Relaxed surfaces of Ti9N8Pt2 (R-3m)

Miller indices refer to the conventional cell with roughly a = 3.0 Å, c = 78.0 Å. A slab's termination, or an adsorbate's site, needn't be the most stable one. Unless it was free, the lattice is the bulk crystal's, which may come from another functional.

A (0001) slab (8 N, 2 Pt and 9 Ti atoms), relaxed in r2SCAN:
19
Lattice="2.9767 0 0 -1.4883 2.5779 0 0 0 38.2938" pbc="T T F"
Pt 0 0 7.394
Ti 0 1.719 9.393
N 1.488 0.859 10.541
Ti 0 0 11.763
N 0 1.719 13.015
Ti 1.488 0.859 14.254
N 0 0 15.465
Ti 0 1.719 16.688
N 1.488 0.859 17.923
Ti 0 0 19.147
N 0 1.719 20.371
Ti 1.488 0.859 21.605
N 0 0 22.829
Ti 0 1.719 24.04
N 1.488 0.859 25.279
Ti 0 0 26.531
N 0 1.719 27.753
Ti 1.488 0.859 28.901
Pt 0 0 30.9

A (0001) slab with F added as an adsorbate (1 F, 56 N, 14 Pt and 63 Ti atoms), relaxed in r2SCAN with the first 70 atoms held:
134
Lattice="-1.4883 7.7337 0 -7.4417 2.5779 0 0 0 38.2938" pbc="T T F"
Pt 0 0 6.144
Pt -4.465 2.578 6.144
Pt -1.488 2.578 6.144
Pt -5.953 5.156 6.144
Pt -2.977 5.156 6.144
Pt -7.442 7.734 6.144
Pt -4.465 7.734 6.144
Ti -2.977 1.719 8.143
Ti -7.442 4.296 8.143
Ti -4.465 4.296 8.143
Ti -1.488 4.296 8.143
Ti -5.953 6.874 8.143
Ti -2.977 6.874 8.143
Ti -7.442 9.452 8.143
N -1.488 0.859 9.291
N -5.953 3.437 9.291
N -2.977 3.437 9.291
N -7.442 6.015 9.291
N -4.465 6.015 9.291
N -1.488 6.015 9.291
N -5.953 8.593 9.291
Ti 0 0 10.513
Ti -4.465 2.578 10.513
Ti -1.488 2.578 10.513
Ti -5.953 5.156 10.513
Ti -2.977 5.156 10.513
Ti -7.442 7.734 10.513
Ti -4.465 7.734 10.513
N -2.977 1.719 11.765
N -7.442 4.296 11.765
N -4.465 4.296 11.765
N -1.488 4.296 11.765
N -5.953 6.874 11.765
N -2.977 6.874 11.765
N -7.442 9.452 11.765
Ti -1.488 0.859 13.004
Ti -5.953 3.437 13.004
Ti -2.977 3.437 13.004
Ti -7.442 6.015 13.004
Ti -4.465 6.015 13.004
Ti -1.488 6.015 13.004
Ti -5.953 8.593 13.004
N 0 0 14.215
N -4.465 2.578 14.215
N -1.488 2.578 14.215
N -5.953 5.156 14.215
N -2.977 5.156 14.215
N -7.442 7.734 14.215
N -4.465 7.734 14.215
Ti -2.977 1.719 15.438
Ti -7.442 4.296 15.438
Ti -4.465 4.296 15.438
Ti -1.488 4.296 15.438
Ti -5.953 6.874 15.438
Ti -2.977 6.874 15.438
Ti -7.442 9.452 15.438
N -1.488 0.859 16.673
N -5.953 3.437 16.673
N -2.977 3.437 16.673
N -7.442 6.015 16.673
N -4.465 6.015 16.673
N -1.488 6.015 16.673
N -5.953 8.593 16.673
Ti 0 0 17.897
Ti -4.465 2.578 17.897
Ti -1.488 2.578 17.897
Ti -5.953 5.156 17.897
Ti -2.977 5.156 17.897
Ti -7.442 7.734 17.897
Ti -4.465 7.734 17.897
N -2.977 1.719 19.119
N -7.442 4.297 19.119
N -4.465 4.296 19.119
N -1.488 4.296 19.119
N -5.953 6.874 19.119
N -2.977 6.875 19.119
N -7.442 9.452 19.119
Ti -1.488 0.859 20.356
Ti -5.953 3.437 20.354
Ti -2.976 3.437 20.354
Ti -7.442 6.015 20.354
Ti -4.465 6.014 20.356
Ti -1.489 6.015 20.354
Ti -5.954 8.594 20.356
N 0 0 21.577
N -4.465 2.578 21.577
N -1.488 2.578 21.577
N -5.953 5.156 21.577
N -2.977 5.156 21.577
N -7.442 7.734 21.577
N -4.465 7.734 21.577
Ti -2.977 1.719 22.788
Ti -7.441 4.297 22.786
Ti -4.464 4.296 22.786
Ti -1.488 4.296 22.787
Ti -5.954 6.874 22.788
Ti -2.976 6.874 22.788
Ti -7.443 9.452 22.786
N -1.488 0.861 24.022
N -5.953 3.437 24.024
N -2.977 3.436 24.027
N -7.441 6.015 24.027
N -4.463 6.014 24.022
N -1.489 6.016 24.027
N -5.955 8.592 24.022
Ti -0.001 0.004 25.276
Ti -4.468 2.576 25.276
Ti -1.487 2.578 25.274
Ti -5.95 5.154 25.276
Ti -2.977 5.154 25.274
Ti -7.443 7.735 25.274
Ti -4.465 7.734 25.267
N -2.977 1.72 26.496
N -7.439 4.298 26.501
N -4.465 4.294 26.501
N -1.488 4.296 26.5
N -5.954 6.873 26.496
N -2.976 6.874 26.496
N -7.444 9.454 26.501
Ti -5.953 3.437 27.641
Ti -2.981 3.447 27.641
Ti -7.448 6.006 27.641
Ti -1.478 6.014 27.641
Ti -1.516 0.844 27.65
Ti -4.464 6.046 27.65
Ti -5.927 8.577 27.65
Pt -7.43 2.576 29.639
Pt -4.469 2.589 29.639
Pt -1.466 2.586 29.641
Pt -5.961 5.147 29.639
Pt -2.981 5.133 29.641
Pt -7.46 7.749 29.641
Pt -4.465 7.734 29.633
F -4.465 7.734 31.654

A (0001) slab with F added as an adsorbate (1 F, 56 N, 14 Pt and 63 Ti atoms), relaxed in r2SCAN with the first 70 atoms held:
134
Lattice="-1.4883 7.7337 0 -7.4417 2.5779 0 0 0 38.2938" pbc="T T F"
Pt 0 0 6.144
Pt -4.465 2.578 6.144
Pt -1.488 2.578 6.144
Pt -5.953 5.156 6.144
Pt -2.977 5.156 6.144
Pt -7.442 7.734 6.144
Pt -4.465 7.734 6.144
Ti -2.977 1.719 8.143
Ti -7.442 4.296 8.143
Ti -4.465 4.296 8.143
Ti -1.488 4.296 8.143
Ti -5.953 6.874 8.143
Ti -2.977 6.874 8.143
Ti -7.442 9.452 8.143
N -1.488 0.859 9.291
N -5.953 3.437 9.291
N -2.977 3.437 9.291
N -7.442 6.015 9.291
N -4.465 6.015 9.291
N -1.488 6.015 9.291
N -5.953 8.593 9.291
Ti 0 0 10.513
Ti -4.465 2.578 10.513
Ti -1.488 2.578 10.513
Ti -5.953 5.156 10.513
Ti -2.977 5.156 10.513
Ti -7.442 7.734 10.513
Ti -4.465 7.734 10.513
N -2.977 1.719 11.765
N -7.442 4.296 11.765
N -4.465 4.296 11.765
N -1.488 4.296 11.765
N -5.953 6.874 11.765
N -2.977 6.874 11.765
N -7.442 9.452 11.765
Ti -1.488 0.859 13.004
Ti -5.953 3.437 13.004
Ti -2.977 3.437 13.004
Ti -7.442 6.015 13.004
Ti -4.465 6.015 13.004
Ti -1.488 6.015 13.004
Ti -5.953 8.593 13.004
N 0 0 14.215
N -4.465 2.578 14.215
N -1.488 2.578 14.215
N -5.953 5.156 14.215
N -2.977 5.156 14.215
N -7.442 7.734 14.215
N -4.465 7.734 14.215
Ti -2.977 1.719 15.438
Ti -7.442 4.296 15.438
Ti -4.465 4.296 15.438
Ti -1.488 4.296 15.438
Ti -5.953 6.874 15.438
Ti -2.977 6.874 15.438
Ti -7.442 9.452 15.438
N -1.488 0.859 16.673
N -5.953 3.437 16.673
N -2.977 3.437 16.673
N -7.442 6.015 16.673
N -4.465 6.015 16.673
N -1.488 6.015 16.673
N -5.953 8.593 16.673
Ti 0 0 17.897
Ti -4.465 2.578 17.897
Ti -1.488 2.578 17.897
Ti -5.953 5.156 17.897
Ti -2.977 5.156 17.897
Ti -7.442 7.734 17.897
Ti -4.465 7.734 17.897
N -2.977 1.719 19.12
N -7.442 4.297 19.119
N -4.465 4.296 19.119
N -1.488 4.297 19.12
N -5.953 6.875 19.119
N -2.977 6.874 19.12
N -7.442 9.452 19.12
Ti -1.488 0.859 20.356
Ti -5.954 3.438 20.356
Ti -2.977 3.438 20.356
Ti -7.441 6.015 20.356
Ti -4.465 6.015 20.356
Ti -1.488 6.015 20.356
Ti -5.954 8.593 20.356
N 0 0 21.579
N -4.465 2.578 21.578
N -1.489 2.578 21.578
N -5.953 5.156 21.579
N -2.977 5.156 21.579
N -7.442 7.734 21.579
N -4.465 7.734 21.578
Ti -2.977 1.719 22.789
Ti -7.442 4.297 22.789
Ti -4.466 4.296 22.789
Ti -1.488 4.297 22.789
Ti -5.953 6.874 22.789
Ti -2.976 6.874 22.789
Ti -7.443 9.452 22.789
N -1.487 0.859 24.025
N -5.953 3.438 24.028
N -2.977 3.438 24.025
N -7.441 6.015 24.028
N -4.466 6.015 24.028
N -1.488 6.015 24.028
N -5.954 8.592 24.025
Ti -7.438 2.579 25.278
Ti -4.466 2.576 25.274
Ti -1.489 2.579 25.274
Ti -5.953 5.156 25.287
Ti -2.98 5.158 25.278
Ti -7.442 7.73 25.278
Ti -4.463 7.734 25.274
N -2.977 1.719 26.494
N -7.44 4.298 26.505
N -4.467 4.297 26.505
N -1.488 4.297 26.5
N -5.953 6.872 26.505
N -2.976 6.874 26.5
N -7.443 9.453 26.5
Ti -1.484 0.861 27.633
Ti -2.98 3.44 27.633
Ti -1.488 6.015 27.647
Ti -5.954 8.588 27.633
Ti -5.93 3.426 27.665
Ti -7.464 6 27.665
Ti -4.467 6.041 27.665
Pt -4.43 2.569 29.636
Pt -1.514 2.552 29.636
Pt -2.968 5.148 29.644
Pt -7.439 7.746 29.644
Pt -1.5 7.73 29.644
Pt -4.474 7.769 29.636
Pt -5.953 5.156 29.657
F -2.977 1.719 31.386
